Relaxed surfaces of Rh6Pd30Te23 (P1)

Miller indices refer to the conventional cell with roughly a = 9.4 Å, b = 9.4 Å, c = 14.2 Å, alpha = 91.0°, beta = 91.1°, gamma = 91.1°. A slab's termination, or an adsorbate's site, needn't be the most stable one. Unless it was free, the lattice is the bulk crystal's, which may come from another functional.

A (001) slab (30 Pd, 6 Rh and 23 Te atoms), relaxed in RPBE with the first 20 atoms held:
59
Lattice="9.6018 0 0 -0.2047 9.6256 0 0 0 26.4293" pbc="T T F"
Te 0.824 5.836 11.897
Te 0.867 0.975 12.035
Te 5.762 1.011 12.011
Pd 6.863 8.266 12.018
Pd 2.117 3.435 12.08
Pd 6.95 3.467 12.061
Te 5.639 5.845 12.05
Pd 2.021 8.267 12.086
Rh 8.12 1.087 13.231
Pd 3.322 1.069 13.294
Pd 3.215 5.864 13.252
Pd 8.082 5.88 13.256
Pd 5.72 2.246 14.43
Pd 0.833 7.053 14.405
Rh 5.666 7.073 14.405
Pd 0.924 2.188 14.467
Te 8.2 3.403 14.503
Te 3.313 8.283 14.508
Te 8.021 8.375 14.476
Te 3.272 3.473 14.607
Te 5.893 1.149 7.109
Te 0.94 1.151 7.127
Te 5.631 5.957 7.132
Te 0.976 5.96 7.194
Pd 2.081 3.554 7.399
Pd 6.894 3.612 7.352
Pd 1.985 8.428 7.357
Pd 6.78 8.368 7.398
Pd 3.436 1.153 8.382
Rh 8.211 1.155 8.396
Rh 3.302 5.961 8.434
Pd 8.122 5.96 8.394
Pd 5.803 2.257 9.628
Te 8.244 3.484 9.632
Rh 0.925 7.115 9.61
Te 8.215 8.43 9.647
Pd 1.036 2.219 9.669
Te 3.442 3.622 9.679
Pd 5.737 7.038 9.663
Te 3.306 8.303 9.674
Te 5.525 5.758 16.694
Te 5.587 0.93 16.753
Rh 1.94 3.45 16.83
Pd 6.891 3.371 16.835
Te 0.676 5.705 16.762
Pd 2.019 8.179 16.759
Pd 6.779 8.22 16.839
Pd 3.164 1.014 17.896
Pd 3.069 5.816 18.04
Pd 7.887 5.809 18.05
Pd 7.81 0.937 18.226
Pd 0.66 2.088 18.821
Pd 5.435 2.39 19.013
Pd 5.389 7.104 19.016
Pd 0.602 7.181 18.978
Te 2.981 3.354 19.228
Te 7.982 3.368 19.329
Te 2.994 8.288 19.276
Te 7.801 8.205 19.418

A (001) slab with H added as an adsorbate (1 H, 30 Pd, 6 Rh and 23 Te atoms), relaxed in RPBE with the first 40 atoms held:
60
Lattice="9.6018 0 0 -0.2047 9.6256 0 0 0 26.4293" pbc="T T F"
Te 5.893 1.149 5.859
Te 0.94 1.151 5.877
Te 0.976 5.96 5.944
Te 5.631 5.957 5.882
Pd 2.081 3.554 6.149
Pd 6.894 3.612 6.102
Pd 1.985 8.428 6.107
Pd 6.78 8.368 6.148
Pd 3.436 1.153 7.132
Rh 8.211 1.155 7.146
Pd 8.122 5.96 7.144
Rh 3.302 5.961 7.184
Pd 1.036 2.219 8.419
Pd 5.803 2.257 8.378
Te 8.244 3.484 8.382
Te 3.442 3.622 8.429
Pd 5.737 7.038 8.413
Rh 0.925 7.115 8.36
Te 3.306 8.303 8.424
Te 8.215 8.43 8.397
Te 0.824 5.836 10.647
Te 0.867 0.975 10.785
Te 5.762 1.011 10.761
Pd 2.117 3.435 10.83
Pd 6.95 3.467 10.811
Te 5.639 5.845 10.8
Pd 2.021 8.267 10.836
Pd 6.863 8.266 10.768
Pd 3.322 1.069 12.044
Rh 8.12 1.087 11.981
Pd 3.215 5.864 12.002
Pd 8.082 5.88 12.006
Pd 0.924 2.188 13.217
Pd 5.72 2.246 13.18
Pd 0.833 7.053 13.155
Rh 5.666 7.073 13.155
Te 8.021 8.375 13.226
Te 8.2 3.403 13.253
Te 3.313 8.283 13.258
Te 3.272 3.473 13.357
H 0.976 2.172 15.032
Te 5.577 0.944 15.532
Te 0.709 5.692 15.53
Te 5.526 5.763 15.452
Pd 2.048 8.149 15.528
Rh 1.971 3.375 15.616
Pd 6.887 3.372 15.595
Pd 6.778 8.234 15.592
Pd 3.174 0.995 16.726
Pd 3.083 5.795 16.826
Pd 7.898 5.818 16.784
Pd 7.833 0.96 16.973
Pd 0.68 2.122 17.715
Pd 0.615 7.17 17.744
Pd 5.458 2.384 17.803
Pd 5.406 7.103 17.779
Te 3.021 3.37 18.036
Te 7.978 3.389 18.092
Te 3.004 8.274 18.066
Te 7.824 8.219 18.151

A (001) slab with H added as an adsorbate (1 H, 30 Pd, 6 Rh and 23 Te atoms), relaxed in RPBE with the first 40 atoms held:
60
Lattice="9.6018 0 0 -0.2047 9.6256 0 0 0 26.4293" pbc="T T F"
Te 5.893 1.149 5.859
Te 0.94 1.151 5.877
Te 0.976 5.96 5.944
Te 5.631 5.957 5.882
Pd 2.081 3.554 6.149
Pd 6.894 3.612 6.102
Pd 1.985 8.428 6.107
Pd 6.78 8.368 6.148
Pd 3.436 1.153 7.132
Rh 8.211 1.155 7.146
Pd 8.122 5.96 7.144
Rh 3.302 5.961 7.184
Pd 1.036 2.219 8.419
Pd 5.803 2.257 8.378
Te 8.244 3.484 8.382
Te 3.442 3.622 8.429
Pd 5.737 7.038 8.413
Rh 0.925 7.115 8.36
Te 3.306 8.303 8.424
Te 8.215 8.43 8.397
Te 0.824 5.836 10.647
Te 0.867 0.975 10.785
Te 5.762 1.011 10.761
Pd 2.117 3.435 10.83
Pd 6.95 3.467 10.811
Te 5.639 5.845 10.8
Pd 2.021 8.267 10.836
Pd 6.863 8.266 10.768
Pd 3.322 1.069 12.044
Rh 8.12 1.087 11.981
Pd 3.215 5.864 12.002
Pd 8.082 5.88 12.006
Pd 0.924 2.188 13.217
Pd 5.72 2.246 13.18
Pd 0.833 7.053 13.155
Rh 5.666 7.073 13.155
Te 8.021 8.375 13.226
Te 8.2 3.403 13.253
Te 3.313 8.283 13.258
Te 3.272 3.473 13.357
Te 5.543 5.736 15.429
Te 5.569 0.913 15.511
Te 0.698 5.683 15.496
Pd 2.047 8.135 15.537
Pd 6.902 3.347 15.596
Rh 1.971 3.435 15.592
Pd 6.769 8.212 15.598
Pd 3.103 0.973 16.666
H 1.396 0.828 16.762
Pd 3.103 5.776 16.79
Pd 7.897 5.79 16.774
Pd 7.783 0.922 17.004
Pd 0.601 2.131 17.576
Pd 5.385 2.374 17.763
Pd 5.427 7.038 17.782
Pd 0.634 7.081 17.76
Te 2.97 3.363 18.016
Te 7.899 3.374 18.125
Te 3.036 8.197 18.068
Te 7.835 8.167 18.15
